Relaxed structures from a DFT study of a vacancy of Ge next to interstitial F in Ge (Fd-3m)

They can include metastable forms and reference structures, such as a clean host or a free molecule. Learned potentials proposed many of the starting structures, and made any amorphous part.

A periodic cell (FGe215, charge -1, net moment 2 μB), relaxed in HSE06:
216
Lattice="-16.9712 0.0001 0 -0.0001 16.9732 0 0 0 -16.9735" pbc="T T T"
Ge -16.268 0.703 -16.269
Ge -10.61 0.707 -16.272
Ge -4.949 0.711 -16.269
Ge -13.428 3.526 -16.273
Ge -7.751 3.564 -16.273
Ge -2.115 3.554 -16.274
Ge -16.248 6.345 -16.293
Ge -10.606 6.366 -16.269
Ge -4.823 6.477 -16.322
Ge -13.457 9.185 -16.274
Ge -7.772 9.198 -16.263
Ge -16.379 11.893 -16.321
Ge -10.614 12.018 -16.269
Ge -4.993 12.062 -16.28
Ge -13.467 14.821 -16.273
Ge -2.129 14.842 -16.263
Ge -7.795 14.865 -16.264
F -2.644 9.718 -15.406
Ge -0.76 7.829 -15.037
Ge -12.02 2.117 -14.854
Ge -6.363 2.129 -14.855
Ge -0.711 2.126 -14.861
Ge -14.843 4.941 -14.863
Ge -9.188 4.954 -14.855
Ge -3.537 4.978 -14.867
Ge -12.029 7.78 -14.861
Ge -6.337 7.779 -14.875
Ge -14.88 10.606 -14.867
Ge -9.197 10.607 -14.853
Ge -12.032 13.432 -14.855
Ge -0.71 13.406 -14.875
Ge -14.857 16.258 -14.855
Ge -3.538 16.267 -14.853
Ge -6.391 13.46 -14.84
Ge -9.204 16.274 -14.848
Ge -3.762 10.832 -14.574
Ge -4.942 3.549 -13.453
Ge -7.763 6.372 -13.453
Ge -2.099 6.416 -13.508
Ge -16.319 9.168 -13.508
Ge -13.452 12.012 -13.453
Ge -16.274 14.833 -13.453
Ge -13.444 0.707 -13.443
Ge -7.785 0.72 -13.44
Ge -2.122 0.71 -13.442
Ge -16.272 3.545 -13.446
Ge -10.61 3.541 -13.443
Ge -13.448 6.37 -13.446
Ge -10.613 9.191 -13.442
Ge -7.8 12.031 -13.428
Ge -10.623 14.855 -13.44
Ge -4.962 14.87 -13.428
Ge -5.052 9.194 -13.339
Ge -2.125 12.122 -13.339
Ge -0.72 4.979 -12.052
Ge -14.882 7.789 -12.052
Ge -14.858 2.126 -12.03
Ge -9.199 2.13 -12.022
Ge -3.537 2.131 -12.031
Ge -12.029 4.956 -12.03
Ge -6.36 4.953 -12.031
Ge -9.189 7.78 -12.033
Ge -3.525 7.782 -12.038
Ge -12.033 10.606 -12.031
Ge -6.433 10.63 -11.954
Ge -0.714 10.595 -12.038
Ge -14.856 13.43 -12.031
Ge -9.211 13.446 -12.017
Ge -3.561 13.503 -11.954
Ge -12.033 16.269 -12.022
Ge -6.377 16.281 -12.017
Ge -0.711 16.259 -12.033
Ge -16.268 0.703 -10.618
Ge -10.612 0.709 -10.61
Ge -4.952 0.721 -10.608
Ge -13.439 3.537 -10.615
Ge -7.778 3.543 -10.611
Ge -2.121 3.549 -10.623
Ge -16.271 6.368 -10.622
Ge -10.606 6.366 -10.618
Ge -4.942 6.368 -10.62
Ge -13.451 9.19 -10.624
Ge -7.821 9.191 -10.568
Ge -2.13 9.199 -10.609
Ge -16.27 12.012 -10.62
Ge -10.624 12.021 -10.608
Ge -4.967 12.036 -10.581
Ge -13.446 14.848 -10.611
Ge -7.788 14.857 -10.604
Ge -2.122 14.892 -10.567
Ge -12.026 2.123 -9.195
Ge -6.367 2.13 -9.191
Ge -0.711 2.121 -9.206
Ge -14.854 4.952 -9.203
Ge -9.193 4.955 -9.196
Ge -3.536 4.952 -9.198
Ge -12.024 7.78 -9.206
Ge -6.361 7.779 -9.196
Ge -0.711 7.78 -9.199
Ge -14.854 10.606 -9.198
Ge -9.225 10.614 -9.17
Ge -3.541 10.61 -9.188
Ge -12.033 13.437 -9.191
Ge -6.38 13.45 -9.173
Ge -0.71 13.431 -9.196
Ge -14.857 16.263 -9.196
Ge -9.2 16.27 -9.189
Ge -3.545 16.295 -9.169
Ge -13.439 0.703 -7.782
Ge -7.779 0.71 -7.777
Ge -2.12 0.72 -7.764
Ge -16.265 3.529 -7.791
Ge -10.606 3.536 -7.782
Ge -4.949 3.54 -7.776
Ge -13.431 6.362 -7.791
Ge -7.774 6.365 -7.779
Ge -2.123 6.365 -7.781
Ge -16.267 9.192 -7.781
Ge -10.623 9.189 -7.764
Ge -4.952 9.191 -7.775
Ge -13.443 12.018 -7.776
Ge -7.792 12.023 -7.767
Ge -2.122 12.021 -7.775
Ge -16.267 14.844 -7.779
Ge -10.613 14.849 -7.777
Ge -4.954 14.862 -7.767
Ge -14.852 2.116 -6.368
Ge -9.193 2.124 -6.362
Ge -3.535 2.129 -6.355
Ge -12.018 4.95 -6.368
Ge -0.705 4.941 -6.376
Ge -6.361 4.955 -6.359
Ge -14.844 7.774 -6.376
Ge -9.183 7.781 -6.36
Ge -3.531 7.781 -6.36
Ge -12.032 10.605 -6.355
Ge -6.368 10.607 -6.362
Ge -0.712 10.6 -6.36
Ge -14.857 13.43 -6.359
Ge -9.203 13.438 -6.352
Ge -3.538 13.438 -6.362
Ge -12.027 16.263 -6.362
Ge -6.369 16.273 -6.352
Ge -0.712 16.253 -6.36
Ge -16.265 0.694 -4.952
Ge -13.431 3.529 -4.955
Ge -16.254 6.352 -4.973
Ge -10.597 6.362 -4.952
Ge -4.947 12.017 -4.952
Ge -10.606 0.703 -4.95
Ge -4.948 0.712 -4.94
Ge -7.774 3.537 -4.946
Ge -2.118 3.539 -4.947
Ge -4.945 6.368 -4.942
Ge -13.442 9.187 -4.947
Ge -7.763 9.189 -4.933
Ge -2.117 9.187 -4.937
Ge -16.271 12.014 -4.942
Ge -10.615 12.017 -4.94
Ge -13.439 14.844 -4.946
Ge -2.12 14.833 -4.933
Ge -7.781 14.85 -4.941
Ge -0.683 7.752 -3.553
Ge -12.019 2.116 -3.535
Ge -6.359 2.13 -3.524
Ge -0.705 2.112 -3.542
Ge -14.845 4.942 -3.545
Ge -9.182 4.954 -3.53
Ge -3.524 4.958 -3.531
Ge -12.015 7.774 -3.542
Ge -6.329 7.792 -3.505
Ge -14.861 10.593 -3.531
Ge -9.19 10.605 -3.531
Ge -3.54 10.609 -3.529
Ge -12.033 13.429 -3.524
Ge -6.361 13.43 -3.535
Ge -0.723 13.399 -3.505
Ge -14.856 16.252 -3.53
Ge -9.195 16.265 -3.528
Ge -3.535 16.26 -3.531
Ge -13.434 0.694 -2.122
Ge -7.771 0.704 -2.117
Ge -2.122 0.705 -2.119
Ge -16.257 3.522 -2.132
Ge -10.597 3.531 -2.122
Ge -4.943 3.554 -2.113
Ge -13.424 6.355 -2.133
Ge -7.76 6.371 -2.116
Ge -2.122 6.384 -2.12
Ge -4.854 9.149 -2.067
Ge -16.286 9.191 -2.121
Ge -10.608 9.191 -2.119
Ge -2.08 11.924 -2.068
Ge -13.457 12.013 -2.113
Ge -7.763 12.008 -2.116
Ge -16.273 14.83 -2.116
Ge -10.607 14.841 -2.117
Ge -4.939 14.833 -2.116
Ge -14.846 2.112 -0.712
Ge -9.176 2.129 -0.703
Ge -3.53 2.129 -0.705
Ge -12.014 4.944 -0.712
Ge -0.696 4.946 -0.739
Ge -6.31 5.009 -0.687
Ge -14.848 7.765 -0.739
Ge -9.186 7.781 -0.706
Ge -12.032 10.6 -0.705
Ge -6.338 10.577 -0.72
Ge -14.911 13.38 -0.687
Ge -9.187 13.426 -0.706
Ge -3.508 13.408 -0.72
Ge -12.031 16.247 -0.703
Ge -6.356 16.257 -0.706
Ge -0.712 16.256 -0.706
Ge -3.22 7.971 -0.595
Ge -0.901 10.29 -0.596

A periodic cell (FGe215, charge +1), relaxed in HSE06:
216
Lattice="-16.9712 0.0001 0 -0.0001 16.9732 0 0 0 -16.9735" pbc="T T T"
Ge -16.261 0.705 -16.263
Ge -10.62 0.725 -16.263
Ge -4.96 0.708 -16.263
Ge -13.448 3.544 -16.273
Ge -7.768 3.548 -16.256
Ge -2.122 3.525 -16.266
Ge -16.302 6.333 -16.291
Ge -10.608 6.367 -16.264
Ge -4.894 6.355 -16.252
Ge -13.443 9.187 -16.271
Ge -7.771 9.191 -16.255
Ge -10.609 12.013 -16.262
Ge -5.037 12.118 -16.273
Ge -13.433 14.853 -16.253
Ge -7.815 14.882 -16.265
Ge -2.129 14.877 -16.259
Ge -16.25 12.056 -16.21
F -2.395 10.264 -15.992
Ge -0.977 7.76 -15.162
Ge -0.712 2.112 -14.851
Ge -12.027 7.778 -14.852
Ge -6.345 7.763 -14.869
Ge -12.033 2.139 -14.849
Ge -6.384 2.107 -14.844
Ge -14.869 4.949 -14.848
Ge -3.564 4.891 -14.824
Ge -9.191 4.959 -14.849
Ge -14.874 10.572 -14.846
Ge -9.194 10.603 -14.846
Ge -3.623 10.853 -14.765
Ge -12.035 13.417 -14.849
Ge -6.421 13.496 -14.823
Ge -0.722 13.477 -14.832
Ge -14.847 16.272 -14.846
Ge -9.228 16.276 -14.842
Ge -3.549 16.278 -14.839
Ge -16.449 9.15 -13.611
Ge -2.136 6.354 -13.494
Ge -4.912 9.178 -13.476
Ge -13.433 0.713 -13.433
Ge -7.804 0.706 -13.427
Ge -2.125 0.708 -13.427
Ge -16.27 3.526 -13.439
Ge -4.974 3.496 -13.413
Ge -10.615 3.55 -13.436
Ge -13.46 6.374 -13.447
Ge -7.767 6.367 -13.437
Ge -10.611 9.189 -13.436
Ge -13.455 12.004 -13.434
Ge -7.791 12.024 -13.43
Ge -2.115 12.118 -13.35
Ge -10.624 14.839 -13.432
Ge -16.257 14.867 -13.424
Ge -4.969 14.878 -13.418
Ge -14.949 7.789 -12.114
Ge -0.724 10.589 -12.05
Ge -14.85 2.122 -12.018
Ge -9.208 2.132 -12.016
Ge -3.544 2.107 -12.004
Ge -6.369 4.944 -12.018
Ge -12.034 4.964 -12.024
Ge -0.709 4.956 -12.047
Ge -9.187 7.781 -12.026
Ge -3.519 7.764 -12.042
Ge -12.033 10.598 -12.023
Ge -6.338 10.612 -12.049
Ge -14.856 13.43 -12.021
Ge -9.206 13.432 -12.011
Ge -3.565 13.496 -11.966
Ge -12.028 16.263 -12.019
Ge -6.385 16.28 -12.002
Ge -0.711 16.272 -12.011
Ge -13.491 9.184 -10.657
Ge -16.267 0.712 -10.602
Ge -10.614 0.707 -10.606
Ge -4.96 0.706 -10.583
Ge -13.439 3.542 -10.609
Ge -7.788 3.541 -10.599
Ge -2.132 3.548 -10.619
Ge -16.28 6.371 -10.628
Ge -10.609 6.372 -10.612
Ge -4.95 6.367 -10.62
Ge -7.765 9.198 -10.622
Ge -2.132 9.191 -10.616
Ge -16.272 12.002 -10.626
Ge -10.62 12.014 -10.601
Ge -4.958 12.024 -10.596
Ge -13.443 14.847 -10.606
Ge -7.79 14.848 -10.597
Ge -2.123 14.882 -10.572
Ge -12.026 2.123 -9.193
Ge -6.371 2.132 -9.179
Ge -0.712 2.132 -9.199
Ge -14.856 4.96 -9.204
Ge -9.199 4.957 -9.187
Ge -3.539 4.958 -9.196
Ge -12.044 7.783 -9.218
Ge -6.361 7.781 -9.2
Ge -0.715 7.78 -9.2
Ge -14.859 10.601 -9.202
Ge -9.19 10.605 -9.197
Ge -3.541 10.603 -9.193
Ge -12.027 13.435 -9.189
Ge -6.376 13.432 -9.181
Ge -0.715 13.42 -9.203
Ge -14.855 16.262 -9.192
Ge -9.2 16.269 -9.187
Ge -3.546 16.276 -9.159
Ge -13.439 0.704 -7.781
Ge -7.781 0.707 -7.772
Ge -2.125 0.725 -7.767
Ge -16.267 3.542 -7.786
Ge -10.608 3.534 -7.779
Ge -4.951 3.55 -7.772
Ge -13.436 6.366 -7.786
Ge -7.775 6.371 -7.778
Ge -2.124 6.367 -7.779
Ge -16.268 9.187 -7.783
Ge -10.606 9.187 -7.78
Ge -4.952 9.189 -7.775
Ge -13.44 12.012 -7.783
Ge -7.786 12.014 -7.766
Ge -2.126 12.013 -7.778
Ge -16.27 14.835 -7.789
Ge -10.612 14.85 -7.775
Ge -4.955 14.839 -7.762
Ge -14.85 2.123 -6.373
Ge -9.194 2.123 -6.36
Ge -3.539 2.139 -6.353
Ge -12.018 4.951 -6.369
Ge -6.363 4.964 -6.352
Ge -0.709 4.95 -6.367
Ge -14.852 7.774 -6.368
Ge -3.536 7.778 -6.359
Ge -12.024 10.605 -6.362
Ge -6.364 10.598 -6.354
Ge -0.711 10.597 -6.367
Ge -14.85 13.431 -6.368
Ge -9.198 13.435 -6.359
Ge -3.539 13.417 -6.352
Ge -12.024 16.266 -6.363
Ge -6.369 16.263 -6.358
Ge -0.707 16.256 -6.376
Ge -9.169 7.783 -6.342
Ge -16.262 0.694 -4.967
Ge -4.954 0.713 -4.953
Ge -13.429 3.532 -4.957
Ge -16.256 6.352 -4.954
Ge -10.601 6.366 -4.951
Ge -16.273 12.016 -4.955
Ge -13.435 14.843 -4.952
Ge -2.135 14.853 -4.953
Ge -10.606 0.704 -4.947
Ge -7.778 3.542 -4.948
Ge -2.114 3.544 -4.938
Ge -4.94 6.374 -4.926
Ge -13.44 9.181 -4.946
Ge -7.73 9.184 -4.895
Ge -2.117 9.187 -4.943
Ge -10.604 12.012 -4.947
Ge -4.954 12.003 -4.931
Ge -7.781 14.847 -4.944
Ge -0.705 2.1 -3.552
Ge -12.014 2.123 -3.536
Ge -6.369 2.122 -3.536
Ge -14.845 4.936 -3.541
Ge -3.539 4.949 -3.518
Ge -9.183 4.96 -3.53
Ge -0.724 7.741 -3.542
Ge -12.018 7.774 -3.534
Ge -14.856 10.62 -3.53
Ge -9.185 10.601 -3.528
Ge -3.542 10.572 -3.512
Ge -12.019 13.431 -3.537
Ge -6.366 13.43 -3.53
Ge -0.692 13.449 -3.542
Ge -14.843 16.267 -3.544
Ge -9.195 16.262 -3.531
Ge -3.542 16.272 -3.539
Ge -6.273 7.789 -3.437
Ge -13.419 0.694 -2.123
Ge -7.785 0.712 -2.119
Ge -2.124 0.705 -2.125
Ge -16.239 3.484 -2.147
Ge -10.601 3.542 -2.119
Ge -4.948 3.526 -2.116
Ge -2.097 6.333 -2.084
Ge -13.432 6.352 -2.129
Ge -7.759 6.37 -2.106
Ge -16.263 9.127 -2.123
Ge -10.603 9.187 -2.118
Ge -13.431 12.016 -2.113
Ge -7.761 12.002 -2.114
Ge -2.178 12.056 -2.136
Ge -10.598 14.835 -2.116
Ge -16.265 14.863 -2.121
Ge -4.964 14.867 -2.129
Ge -4.776 9.15 -1.937
Ge -0.57 10.771 -0.845
Ge -14.834 2.1 -0.709
Ge -9.188 2.133 -0.703
Ge -3.536 2.112 -0.702
Ge -0.674 4.879 -0.741
Ge -12.019 4.95 -0.705
Ge -6.34 4.956 -0.706
Ge -14.844 7.741 -0.691
Ge -9.186 7.78 -0.699
Ge -12.02 10.597 -0.703
Ge -6.337 10.588 -0.691
Ge -14.844 13.449 -0.723
Ge -9.184 13.42 -0.7
Ge -3.555 13.476 -0.692
Ge -12.011 16.256 -0.707
Ge -6.376 16.272 -0.704
Ge -0.708 16.274 -0.706
Ge -3.224 7.76 -0.437

A periodic cell (FGe215, charge -1, net moment 2 μB), relaxed in HSE06:
216
Lattice="-16.9712 0.0001 0 -0.0001 16.9732 0 0 0 -16.9735" pbc="T T T"
Ge -16.265 0.705 -16.267
Ge -10.621 0.722 -16.27
Ge -4.95 0.711 -16.267
Ge -13.44 3.539 -16.272
Ge -2.116 3.549 -16.272
Ge -7.761 3.553 -16.269
Ge -16.285 6.365 -16.267
Ge -10.606 6.367 -16.267
Ge -4.853 6.418 -16.31
Ge -13.455 9.186 -16.274
Ge -7.77 9.196 -16.261
Ge -16.317 11.952 -16.291
Ge -10.612 12.017 -16.267
Ge -5.05 12.12 -16.265
Ge -13.45 14.836 -16.269
Ge -7.82 14.892 -16.267
Ge -2.128 14.85 -16.26
F -2.641 10.057 -15.744
Ge -0.9 7.89 -15.168
Ge -12.031 2.131 -14.854
Ge -6.366 2.124 -14.851
Ge -0.71 2.125 -14.858
Ge -14.859 4.955 -14.865
Ge -9.188 4.955 -14.854
Ge -12.03 7.78 -14.859
Ge -6.336 7.766 -14.881
Ge -14.879 10.592 -14.852
Ge -9.195 10.606 -14.851
Ge -12.032 13.428 -14.853
Ge -0.712 13.421 -14.864
Ge -14.853 16.262 -14.853
Ge -3.539 4.957 -14.849
Ge -6.432 13.505 -14.829
Ge -9.223 16.29 -14.845
Ge -3.54 16.271 -14.848
Ge -3.76 10.886 -14.627
Ge -16.378 9.138 -13.566
Ge -7.761 6.37 -13.45
Ge -2.078 6.418 -13.534
Ge -13.441 0.71 -13.441
Ge -7.79 0.719 -13.435
Ge -2.12 0.711 -13.437
Ge -16.269 3.544 -13.444
Ge -10.613 3.546 -13.441
Ge -4.946 3.534 -13.442
Ge -13.455 6.373 -13.446
Ge -10.612 9.19 -13.44
Ge -4.99 9.179 -13.397
Ge -13.45 12.007 -13.447
Ge -7.798 12.031 -13.427
Ge -16.269 14.84 -13.447
Ge -10.622 14.851 -13.437
Ge -4.965 14.878 -13.422
Ge -2.123 12.121 -13.336
Ge -0.721 4.98 -12.06
Ge -14.909 7.799 -12.079
Ge -3.506 7.766 -12.051
Ge -0.708 10.584 -12.052
Ge -14.856 2.127 -12.028
Ge -9.201 2.134 -12.02
Ge -3.536 2.124 -12.021
Ge -12.031 4.962 -12.03
Ge -6.359 4.95 -12.028
Ge -9.185 7.78 -12.033
Ge -12.031 10.604 -12.026
Ge -6.388 10.619 -11.999
Ge -14.854 13.428 -12.028
Ge -9.21 13.442 -12.012
Ge -3.559 13.505 -11.955
Ge -12.031 16.268 -12.022
Ge -6.378 16.286 -12.009
Ge -0.708 16.263 -12.028
Ge -16.265 0.707 -10.615
Ge -10.611 0.709 -10.609
Ge -4.952 0.719 -10.597
Ge -13.438 3.54 -10.615
Ge -7.779 3.545 -10.608
Ge -2.119 3.552 -10.626
Ge -16.271 6.37 -10.629
Ge -10.605 6.369 -10.617
Ge -4.937 6.37 -10.625
Ge -13.465 9.186 -10.637
Ge -7.793 9.196 -10.594
Ge -2.127 9.196 -10.617
Ge -16.273 12.006 -10.626
Ge -10.621 12.019 -10.603
Ge -4.96 12.031 -10.589
Ge -13.444 14.848 -10.61
Ge -7.786 14.855 -10.601
Ge -2.12 14.892 -10.567
Ge -12.025 2.124 -9.196
Ge -6.367 2.134 -9.186
Ge -0.71 2.126 -9.206
Ge -14.855 4.956 -9.207
Ge -9.193 4.958 -9.194
Ge -3.534 4.955 -9.199
Ge -12.03 7.783 -9.212
Ge -6.354 7.78 -9.202
Ge -0.71 7.78 -9.202
Ge -14.855 10.604 -9.2
Ge -9.202 10.611 -9.185
Ge -3.536 10.606 -9.192
Ge -12.031 13.437 -9.19
Ge -6.375 13.442 -9.177
Ge -0.71 13.426 -9.199
Ge -14.856 16.263 -9.195
Ge -9.199 16.27 -9.188
Ge -3.543 16.29 -9.164
Ge -13.437 0.704 -7.782
Ge -7.778 0.709 -7.775
Ge -2.118 0.722 -7.766
Ge -16.263 3.534 -7.791
Ge -10.605 3.536 -7.782
Ge -4.946 3.546 -7.774
Ge -13.432 6.363 -7.791
Ge -7.77 6.369 -7.781
Ge -2.12 6.367 -7.78
Ge -16.266 9.19 -7.782
Ge -10.608 9.188 -7.779
Ge -4.947 9.19 -7.775
Ge -13.442 12.016 -7.778
Ge -7.784 12.019 -7.766
Ge -2.121 12.017 -7.775
Ge -16.267 14.841 -7.783
Ge -10.611 14.849 -7.776
Ge -4.95 14.851 -7.765
Ge -14.851 2.118 -6.37
Ge -9.191 2.124 -6.361
Ge -3.534 2.131 -6.356
Ge -0.704 4.944 -6.373
Ge -12.017 4.951 -6.369
Ge -6.357 4.962 -6.356
Ge -14.844 7.774 -6.374
Ge -9.175 7.783 -6.357
Ge -3.529 7.78 -6.356
Ge -12.018 10.605 -6.369
Ge -6.361 10.604 -6.356
Ge -0.709 10.598 -6.359
Ge -14.857 13.429 -6.359
Ge -9.197 13.437 -6.355
Ge -3.535 13.428 -6.355
Ge -12.024 16.264 -6.362
Ge -6.366 16.268 -6.356
Ge -0.71 16.253 -6.364
Ge -16.263 0.695 -4.957
Ge -13.43 3.531 -4.956
Ge -16.255 6.353 -4.964
Ge -10.595 6.363 -4.954
Ge -13.427 9.186 -4.96
Ge -10.604 0.704 -4.949
Ge -4.947 0.71 -4.945
Ge -7.772 3.54 -4.949
Ge -2.116 3.539 -4.946
Ge -4.942 6.372 -4.931
Ge -7.75 9.186 -4.921
Ge -2.114 9.186 -4.931
Ge -16.27 12.014 -4.94
Ge -10.609 12.016 -4.944
Ge -4.941 12.007 -4.936
Ge -13.438 14.844 -4.948
Ge -7.777 14.848 -4.942
Ge -2.119 14.836 -4.937
Ge -12.017 2.118 -3.535
Ge -6.359 2.127 -3.53
Ge -0.703 2.11 -3.544
Ge -14.843 4.94 -3.543
Ge -9.18 4.956 -3.531
Ge -3.522 4.955 -3.527
Ge -0.695 7.746 -3.54
Ge -12.013 7.774 -3.542
Ge -6.308 7.799 -3.477
Ge -14.841 10.597 -3.545
Ge -9.186 10.604 -3.531
Ge -3.536 10.592 -3.508
Ge -12.027 13.429 -3.529
Ge -6.359 13.428 -3.532
Ge -0.718 13.407 -3.506
Ge -14.853 16.256 -3.533
Ge -9.192 16.263 -3.53
Ge -3.535 16.262 -3.533
Ge -13.43 0.695 -2.123
Ge -7.772 0.707 -2.12
Ge -2.121 0.705 -2.12
Ge -16.252 3.513 -2.134
Ge -10.596 3.534 -2.123
Ge -4.943 3.544 -2.117
Ge -13.423 6.353 -2.131
Ge -7.758 6.37 -2.115
Ge -2.121 6.366 -2.101
Ge -16.246 9.167 -2.14
Ge -10.605 9.19 -2.12
Ge -13.446 12.014 -2.116
Ge -7.761 12.006 -2.113
Ge -2.097 11.952 -2.069
Ge -16.269 14.838 -2.117
Ge -10.604 14.841 -2.119
Ge -4.941 14.839 -2.117
Ge -4.821 9.138 -2.008
Ge -14.842 2.11 -0.711
Ge -9.181 2.126 -0.704
Ge -3.529 2.125 -0.704
Ge -12.013 4.944 -0.711
Ge -0.681 4.933 -0.733
Ge -6.327 4.981 -0.694
Ge -14.847 7.746 -0.72
Ge -9.185 7.78 -0.705
Ge -0.758 10.423 -0.657
Ge -12.028 10.598 -0.705
Ge -6.335 10.584 -0.706
Ge -14.88 13.407 -0.696
Ge -9.187 13.426 -0.705
Ge -3.524 13.421 -0.703
Ge -12.022 16.253 -0.705
Ge -6.36 16.263 -0.707
Ge -0.709 16.26 -0.705
Ge -3.218 7.891 -0.514
